Relaxed crystal structures

Si2O3(CN2) (R32), relaxed in r2SCAN+rVV10:
{"group": "R32", "cell": {"a": 4.968, "c": 20.524}, "sites": [["Si", "6c", 0, 0, 0.1401], ["N", "6c", 0, 0, 0.0585], ["C", "3a", 0, 0, 0], ["O", "9e", 0.4007, 0, 0.5]]}

Si6O9N2 (R-3c), relaxed in r2SCAN+rVV10:
{"group": "R-3c", "cell": {"a": 7.701, "c": 25.438}, "sites": [["Si", "36f", 0.2231, 0.4101, 0.027], ["O", "36f", 0.3153, 0.3306, 0.9821], ["O", "18e", 0.4103, 0, 0.25], ["N", "12c", 0, 0, 0.3579]]}

PdSi4O9N2 (P-1), relaxed in r2SCAN+rVV10:
{"group": "P-1", "cell": {"a": 4.956, "b": 4.875, "c": 10.277, "alpha": 90.03, "beta": 90.77, "gamma": 116.93}, "sites": [["Pd", "1f", 0.5, 0, 0.5], ["N", "2i", 0.1118, 0.0032, 0.5014], ["Si", "2i", 1.0656, 0.9238, 0.1448], ["Si", "2i", 0.3969, 0.5876, 0.247], ["O", "1a", 0, 0, 0], ["O", "2i", 0.3091, 0.618, 0.3943], ["O", "2i", 0.3106, 0.2294, 0.2195], ["O", "2i", 0.7574, 0.7897, 0.2266], ["O", "2i", 0.2089, 0.6849, 0.1407]]}

CuSi4O8N2Cl (P21/m), relaxed in r2SCAN+rVV10:
{"group": "P2_1/m", "cell": {"a": 5.278, "b": 9.083, "c": 10.405, "beta": 102.98}, "sites": [["Cu", "2e", 0.6579, 0.25, 0.5144], ["Cl", "2e", 0.0781, 0.25, 0.565], ["N", "4f", 0.5209, 0.0594, 0.4958], ["Si", "4f", 0.319, 0.583, 0.1575], ["Si", "4f", 0.8209, 0.0832, 0.1603], ["O", "4f", 0.248, 0.5845, -0.0011], ["O", "2e", 0.8353, 0.25, 0.2139], ["O", "2e", 0.3363, 0.75, 0.2123], ["O", "4f", 0.0985, 0.4956, 0.2116], ["O", "4f", 0.5937, 0.9983, 0.2106]]}

SiO2 (C2/m), relaxed in r2SCAN+rVV10:
{"group": "C2/m", "cell": {"a": 5.233, "b": 9.042, "c": 7.151, "beta": 102.72}, "sites": [["Si", "8j", 0.0688, 0.3337, 0.231], ["O", "4g", 0, 0.3351, 0], ["O", "4i", 0.6331, 0, 0.3091], ["O", "8j", 0.8201, 0.2711, 0.3054]]}

RhSi4O8N2Br (P21/m), relaxed in r2SCAN+rVV10:
{"group": "P2_1/m", "cell": {"a": 5.052, "b": 9.071, "c": 11.43, "beta": 103.63}, "sites": [["Rh", "2c", 0, 0, 0.5], ["Br", "2e", 0.053, 0.25, 0.5917], ["N", "4f", 0.3889, -0.0003, 0.5001], ["Si", "4f", 0.3278, 0.5857, 0.1442], ["Si", "4f", 0.8302, 0.0859, 0.1459], ["O", "4f", 0.2463, 0.5878, -0.0007], ["O", "2e", 0.7976, 0.25, 0.195], ["O", "2e", 0.2974, 0.75, 0.1926], ["O", "4f", 0.1382, 0.4706, 0.1942], ["O", "4f", 0.6353, 0.9711, 0.1919]]}

Si2BO4N (P63/m), relaxed in r2SCAN+rVV10:
{"group": "P6_3/m", "cell": {"a": 13.25, "c": 5.213}, "sites": [["N", "6h", 0.4561, 0.7021, 0.25], ["B", "6h", 0.42, 0.7885, 0.25], ["Si", "6h", 0.6009, 0.7374, 0.25], ["Si", "6h", 0.6404, 0.9762, 0.25], ["O", "6h", 0.6793, 0.8784, 0.25], ["O", "6h", 0.4984, 0.9062, 0.25], ["O", "12i", 0.6316, 0.6878, -0.0004]]}
